Relaxed structures: R-3m KSmS2(10-14) on F-43m GaAs(110)

2 cells of KSmS2(10-14) on 3 of GaAs(110), with [1-210] along [1-10]; the film is strained by −2.6% and −2.9% in the plane and +1.3% along its normal. The learned potential PET-MAD placed the film on the substrate, for up to three pairs of terminations. DFT then relaxed up to 6 Å on each side of the interface, with the rest of the substrate held and the rest of the film rigid, and the same atoms of each slab alone.

The interface (36 As, 36 Ga, 14 K, 28 S and 14 Sm atoms), relaxed in r2SCAN+rVV10:
128
Lattice="3.9949 0 0 0 16.9491 0 0 0 57.6" pbc="T T F"
As 3.987 1.229 7.227
As 3.987 6.878 7.227
As 3.987 12.528 7.227
Ga 1.99 2.421 7.896
Ga 1.99 8.071 7.896
Ga 1.99 13.72 7.896
Ga 3.994 0.015 9.38
Ga 3.994 5.665 9.38
Ga 3.994 11.314 9.38
As 1.995 4.246 9.48
As 1.995 9.896 9.48
As 1.995 15.546 9.48
As 3.994 1.387 11.446
As 3.994 7.037 11.446
As 3.994 12.687 11.446
Ga 1.997 2.811 11.478
Ga 1.997 8.46 11.478
Ga 1.997 14.11 11.478
Ga 0 0 13.459
As 1.998 4.237 13.459
Ga 0 5.65 13.459
As 1.998 9.887 13.459
Ga 0 11.299 13.459
As 1.998 15.537 13.459
As 0 1.412 15.457
Ga 1.998 2.825 15.457
As 0 7.062 15.457
Ga 1.998 8.475 15.457
As 0 12.712 15.457
Ga 1.998 14.124 15.457
Ga 0 0 17.454
As 1.998 4.237 17.454
Ga 0 5.65 17.454
As 1.998 9.887 17.454
Ga 0 11.299 17.454
As 1.998 15.537 17.454
As 0 1.412 19.452
Ga 1.998 2.825 19.452
As 0 7.062 19.452
Ga 1.998 8.475 19.452
As 0 12.712 19.452
Ga 1.998 14.124 19.452
Ga 0 0 21.449
As 1.998 4.237 21.449
Ga 0 5.65 21.449
As 1.998 9.887 21.449
Ga 0 11.299 21.449
As 1.998 15.537 21.449
As 0 1.412 23.447
Ga 1.998 2.825 23.447
As 0 7.062 23.447
Ga 1.998 8.475 23.447
As 0 12.712 23.447
Ga 1.998 14.124 23.447
Ga 0 5.585 25.338
As 1.997 4.223 25.396
As 1.997 9.991 25.387
As 1.997 15.472 25.517
Ga 0 16.918 25.464
Ga 0 11.405 25.557
As 3.994 7.103 27.213
Ga 1.997 8.454 27.225
As 3.994 1.481 27.403
Ga 1.997 2.861 27.411
Ga 1.997 14.153 27.643
As 3.995 12.666 27.76
Ga 0 5.407 28.863
Ga 3.994 0.154 29.431
As 1.997 4.223 29.442
As 1.997 9.404 29.399
Ga 3.994 10.742 29.52
As 1.997 15.668 29.581
S 3.994 1.588 31.401
K 1.996 13.008 31.669
S 3.994 10.706 32.033
Sm 1.996 8.697 32.322
Sm 1.996 16.819 32.321
K 1.996 4.21 32.477
S 3.994 6.779 32.53
S 3.994 15 32.76
S 1.996 0.303 35.1
S 1.996 8.769 35.133
K 3.994 11.168 35.237
Sm 3.994 6.845 35.357
Sm 3.994 15.273 35.435
K 3.994 2.569 35.458
S 1.996 4.914 35.551
S 1.996 13.405 35.633
S 3.994 6.774 38.24
S 3.994 15.249 38.24
K 1.996 0.718 38.398
Sm 1.996 4.955 38.398
K 1.996 9.192 38.398
Sm 1.996 13.43 38.398
S 3.993 3.134 38.558
S 3.993 11.608 38.558
S 1.997 4.878 41.264
S 1.997 13.353 41.264
Sm 3.993 3.059 41.422
K 3.994 7.296 41.422
Sm 3.993 11.534 41.422
K 3.994 15.771 41.422
S 1.995 1.238 41.582
S 1.995 9.712 41.582
S 3.994 2.982 44.289
S 3.994 11.457 44.289
Sm 1.996 1.163 44.446
K 1.996 5.4 44.446
Sm 1.996 9.638 44.446
K 1.996 13.875 44.446
S 3.993 7.816 44.606
S 3.993 16.291 44.606
S 1.997 1.172 47.22
S 1.997 9.647 47.22
K 0.001 3.513 47.413
Sm 3.994 7.815 47.4
K 0.001 11.987 47.413
Sm 3.994 16.289 47.4
S 1.995 5.91 47.487
S 1.995 14.385 47.487
Sm 1.996 5.811 50.136
Sm 1.996 14.286 50.136
S 0.001 7.719 50.152
S 0.001 16.194 50.152
K 2.001 1.662 50.535
S 0 4.084 50.539
K 2.001 10.136 50.535
S 0 12.559 50.539

The strained slab of R-3m KSmS2(10-14) alone (14 K, 28 S and 14 Sm atoms), relaxed in r2SCAN+rVV10:
56
Lattice="3.9949 0 0 0 16.9491 0 0 0 32" pbc="T T F"
S 3.991 2.24 6.784
K 1.994 4.609 6.788
S 3.991 10.714 6.783
K 1.994 13.084 6.785
Sm 1.994 0.454 7.176
S 3.991 6.975 7.158
Sm 1.994 8.928 7.176
S 3.991 15.449 7.158
S 1.994 0.361 9.876
S 1.994 8.836 9.876
K 3.991 2.709 9.972
Sm 3.991 6.877 9.966
K 3.991 11.184 9.971
Sm 3.991 15.351 9.966
S 1.994 5.002 10.136
S 1.994 13.477 10.136
S 3.992 6.859 12.823
S 3.992 15.334 12.823
K 1.994 0.803 12.981
Sm 1.993 5.04 12.981
K 1.994 9.277 12.981
Sm 1.993 13.515 12.981
S 3.99 3.219 13.141
S 3.99 11.693 13.141
S 1.994 4.963 15.848
S 1.994 13.438 15.848
Sm 3.991 3.144 16.005
K 3.991 7.381 16.005
Sm 3.991 11.619 16.005
K 3.991 15.856 16.005
S 1.993 1.323 16.166
S 1.993 9.797 16.166
S 3.992 3.067 18.872
S 3.992 11.542 18.872
Sm 1.993 1.248 19.029
K 1.994 5.485 19.029
Sm 1.993 9.723 19.029
K 1.994 13.96 19.029
S 3.99 7.901 19.19
S 3.99 16.376 19.19
S 1.995 1.257 21.803
S 1.995 9.732 21.803
K 3.993 3.598 21.996
Sm 3.991 7.9 21.983
K 3.993 12.072 21.996
Sm 3.991 16.374 21.983
S 1.993 5.995 22.07
S 1.993 14.47 22.07
Sm 1.994 5.896 24.719
S 3.993 7.804 24.736
Sm 1.994 14.371 24.719
S 3.993 16.279 24.736
K 1.999 1.747 25.119
S 3.993 4.169 25.122
K 1.999 10.222 25.119
S 3.993 12.644 25.122
